Relaxed crystal structures

Hf2Zr3O10 (Imm2), relaxed in r2SCAN:
{"group": "Imm2", "cell": {"a": 3.578, "b": 18.056, "c": 5.129}, "sites": [["Zr", "2a", 0, 0, 0], ["Zr", "4d", 0, 0.3992, -0.0054], ["Hf", "4d", 0, 0.2014, 0.0036], ["O", "2b", 0, 0.5, 0.2919], ["O", "2b", 0, 0.5, 0.795], ["O", "4d", 0, 0.0997, 0.2045], ["O", "4d", 0, 0.1023, 0.7071], ["O", "4d", 0, 0.2974, 0.2692], ["O", "4d", 0, 0.301, 0.766]]}

Hf2Zr3O10 (I4/mmm), relaxed in r2SCAN:
{"group": "I4/mmm", "cell": {"a": 3.59, "c": 25.386}, "sites": [["Hf", "4e", 0, 0, 0.2002], ["Zr", "2a", 0, 0, 0], ["Zr", "4e", 0, 0, 0.3997], ["O", "4d", 0, 0.5, 0.25], ["O", "8g", 0, 0.5, 0.0502], ["O", "8g", 0, 0.5, 0.1506]]}

Lu2Zr3O9 (P1), relaxed in r2SCAN:
{"group": "P1", "cell": {"a": 6.298, "b": 6.307, "c": 5.214, "alpha": 64.23, "beta": 66.2, "gamma": 80.65}, "sites": [["Lu", "1a", 0.5, 0.5, 0.75], ["Lu", "1a", 0.087, 0.3376, 0.5106], ["Zr", "1a", 0.3194, 0.9069, 0.1749], ["Zr", "1a", 0.6538, 0.1049, 0.4067], ["Zr", "1a", 0.8926, 0.6751, 0.9329], ["O", "1a", -0.0198, -0.0034, 0.4919], ["O", "1a", 0.1316, 0.6858, 0.1073], ["O", "1a", 0.8219, 0.3621, 0.9239], ["O", "1a", 0.3534, 0.1671, 0.7413], ["O", "1a", 0.6415, 0.8498, 0.2506], ["O", "1a", 0.2121, 0.6123, 0.5988], ["O", "1a", 0.7627, 0.4037, 0.4034], ["O", "1a", 0.5829, 0.7802, 0.8375], ["O", "1a", 0.3862, 0.2184, 0.207]]}

Hf2Zr3O10 (C2/m), relaxed in r2SCAN:
{"group": "C2/m", "cell": {"a": 11.352, "b": 5.077, "c": 8.027, "beta": 135}, "sites": [["Hf", "4i", 0.1999, 0, 0.5997], ["Zr", "2a", 0, 0, 0], ["Zr", "4i", 0.4003, 0, 0.2005], ["O", "4h", 0, 0.2482, 0.5], ["O", "8j", 0.101, 0.25, 0.3016], ["O", "8j", 0.2002, 0.2509, 0.101]]}

Cm2Zr3O9 (P1), relaxed in r2SCAN:
{"group": "P1", "cell": {"a": 6.487, "b": 6.468, "c": 5.338, "alpha": 63.4, "beta": 65.49, "gamma": 81.02}, "sites": [["Cm", "1a", 0.5, 0.5, 0.75], ["Cm", "1a", 0.0877, 0.3234, 0.5139], ["Zr", "1a", 0.3322, 0.901, 0.1664], ["Zr", "1a", 0.6629, 0.0982, 0.4029], ["Zr", "1a", 0.8968, 0.6745, 0.9291], ["O", "1a", 0.9807, 0.9872, 0.4689], ["O", "1a", 0.1415, 0.6836, 0.0845], ["O", "1a", 0.8187, 0.3683, 0.9287], ["O", "1a", 0.3682, 0.1609, 0.7404], ["O", "1a", 0.6597, 0.8461, 0.2437], ["O", "1a", 0.2087, 0.6169, 0.5874], ["O", "1a", 0.7682, 0.3969, 0.3921], ["O", "1a", 0.5908, 0.7852, 0.8453], ["O", "1a", 0.3979, 0.1835, 0.2231]]}

HfZr2O6 (P21/c), relaxed in r2SCAN:
{"group": "P2_1/c", "cell": {"a": 8.367, "b": 5.163, "c": 5.179, "beta": 112.71}, "sites": [["Hf", "2b", 0.5, 0, 0], ["Zr", "4e", 0.1827, 0.0246, 0.2791], ["O", "4e", 0.0507, 0.3503, 0.3449], ["O", "4e", 0.3158, 0.7442, 0.6056], ["O", "4e", 0.3577, 0.2362, 0.6525]]}

HfZr2O6 (I41/amd), relaxed in r2SCAN:
{"group": "I4_1/amd", "origin": 1, "cell": {"a": 4.006, "c": 31.94}, "sites": [["Hf", "4a", 0, 0, 0], ["Zr", "8e", 0, 0, 0.333], ["O", "8e", 0, 0, 0.0666], ["O", "8e", 0, 0, 0.2655], ["O", "8e", 0, 0, 0.4005]]}

Lu2Zr3O9 (C2), relaxed in r2SCAN:
{"group": "C2", "cell": {"a": 11.608, "b": 5.206, "c": 8.162, "beta": 135.88}, "sites": [["Zr", "2b", 0, 0.75, 0.5], ["Zr", "4c", 0.1126, 0.2775, 0.8994], ["Lu", "4c", 0.7874, 0.7244, 0.6728], ["O", "2a", 0, 0.4614, 0], ["O", "4c", 0.9111, 0.0286, 0.6658], ["O", "4c", 0.2595, -0.0105, 0.1535], ["O", "4c", 0.9218, 0.5166, 0.6017], ["O", "4c", 0.681, 0.4932, 0.7658]]}

Lu2Zr3O9 (P1), relaxed in r2SCAN:
{"group": "P1", "cell": {"a": 6.2, "b": 6.282, "c": 5.205, "alpha": 66.86, "beta": 67.1, "gamma": 80.41}, "sites": [["Zr", "1a", 0.5, 0.5, 0.75], ["Lu", "1a", 0.1077, 0.3528, 0.4827], ["Lu", "1a", 0.3505, 0.9199, 0.1232], ["Zr", "1a", 0.6901, 0.129, 0.3603], ["Zr", "1a", 0.9207, 0.7067, 0.8893], ["O", "1a", 0.0013, 0.0233, 0.4709], ["O", "1a", 0.1763, 0.6618, 0.0663], ["O", "1a", 0.8528, 0.3855, 0.9015], ["O", "1a", 0.3859, 0.19, 0.6937], ["O", "1a", 0.7117, 0.9069, 0.1378], ["O", "1a", 0.252, 0.6315, 0.5575], ["O", "1a", 0.7647, 0.4415, 0.3908], ["O", "1a", 0.6167, 0.7887, 0.7489], ["O", "1a", 0.4156, 0.251, 0.16]]}
